Relaxed structures: Pbam PbZrO3(001) on Ima2 Sr2In2O5(100)

1 cell of PbZrO3(001) on 2 of Sr2In2O5(100), with [100] along [001]; the film is strained by +2.6% and −1.0% in the plane and −0.6% along its normal. The learned potential PET-MAD placed the film on the substrate, for up to three pairs of terminations. DFT then relaxed up to 6 Å on each side of the interface, with the rest of the substrate held and the rest of the film rigid, and the same atoms of each slab alone.

The strained slab of Pbam PbZrO3(001) alone (72 O, 24 Pb and 24 Zr atoms), relaxed in r2SCAN+rVV10:
120
Lattice="5.8194 0 0 0 12.1175 0 0 0 35.84" pbc="T T F"
Pb 1.04 1.184 6.634
Pb 3.949 4.619 6.637
Pb 0.493 7.246 6.629
Pb 3.406 10.675 6.634
O 3.251 0.861 6.688
O 0.342 4.944 6.689
O 4.101 6.923 6.688
O 1.192 10.998 6.689
O 1.895 2.642 8.377
O 4.806 3.157 8.377
O 5.468 8.693 8.38
O 2.556 9.223 8.38
Zr 3.708 1.418 8.626
Zr 0.799 4.385 8.626
Zr 3.646 7.477 8.627
Zr 0.735 10.443 8.627
O 5.122 11.979 8.649
O 2.222 5.932 8.65
O 5.129 5.927 9.136
O 2.215 11.992 9.136
Pb 1.073 1.33 10.702
O 3.517 1.758 10.681
O 0.611 4.043 10.682
Pb 3.982 4.477 10.702
Pb 0.464 7.387 10.698
O 3.838 7.82 10.682
O 0.925 10.099 10.682
Pb 3.373 10.537 10.699
O 5.132 5.929 12.326
O 2.22 11.992 12.327
O 2.222 5.933 12.533
O 5.126 11.983 12.53
Zr 3.743 1.383 12.721
Zr 0.834 4.421 12.721
Zr 3.613 7.441 12.721
Zr 0.702 10.479 12.721
O 2.055 2.779 12.994
O 4.964 3.024 12.995
O 5.301 8.836 12.997
O 2.393 9.085 12.997
O 3.391 1.031 14.759
Pb 1.011 1.467 14.759
Pb 3.923 4.336 14.76
O 0.481 4.771 14.761
O 3.965 7.084 14.76
Pb 0.525 7.527 14.761
Pb 3.434 10.395 14.759
O 1.055 10.836 14.76
O 2.052 2.775 16.526
O 4.96 3.028 16.527
O 5.303 8.835 16.524
O 2.392 9.084 16.521
Zr 3.743 1.381 16.799
Zr 0.834 4.421 16.798
Zr 3.613 7.442 16.799
Zr 0.704 10.479 16.799
O 2.224 5.931 16.989
O 5.127 11.985 16.986
O 5.135 5.931 17.194
O 2.22 11.991 17.194
Pb 1.051 1.333 18.833
O 3.522 1.761 18.834
O 0.614 4.042 18.833
Pb 3.96 4.472 18.833
Pb 0.487 7.384 18.833
O 3.835 7.823 18.834
O 0.922 10.097 18.834
Pb 3.397 10.537 18.835
O 5.132 5.929 20.473
O 2.22 11.992 20.474
O 2.222 5.933 20.68
O 5.126 11.983 20.677
Zr 3.743 1.383 20.869
Zr 0.834 4.421 20.868
Zr 3.613 7.441 20.868
Zr 0.702 10.479 20.868
O 2.055 2.779 21.141
O 4.964 3.024 21.142
O 5.301 8.836 21.144
O 2.393 9.085 21.145
O 3.391 1.031 22.907
Pb 1.011 1.467 22.906
Pb 3.923 4.336 22.907
O 0.481 4.771 22.908
O 3.965 7.084 22.907
Pb 0.525 7.527 22.908
Pb 3.434 10.395 22.906
O 1.055 10.836 22.907
O 2.052 2.775 24.673
O 4.96 3.028 24.674
O 5.303 8.835 24.671
O 2.392 9.084 24.668
Zr 3.727 1.394 24.939
Zr 0.82 4.414 24.939
Zr 3.626 7.455 24.937
Zr 0.716 10.474 24.938
O 2.228 5.928 25.116
O 5.13 11.989 25.114
O 5.136 5.93 25.411
O 2.219 11.992 25.413
O 3.678 1.709 27.002
O 0.77 4.087 27.001
O 3.681 7.763 27.002
O 0.765 10.147 27
Pb 0.956 1.185 27.142
Pb 3.861 4.632 27.134
Pb 0.576 7.245 27.151
Pb 3.494 10.689 27.151
O 5.135 5.927 28.658
O 2.22 11.989 28.66
Zr 3.778 1.523 28.931
Zr 0.867 4.284 28.928
O 2.221 5.931 28.901
Zr 3.575 7.576 28.931
Zr 0.666 10.344 28.927
O 5.125 11.981 28.896
O 2.199 2.813 29.247
O 5.16 8.867 29.242
O 2.248 9.049 29.243
O 5.112 2.983 29.252
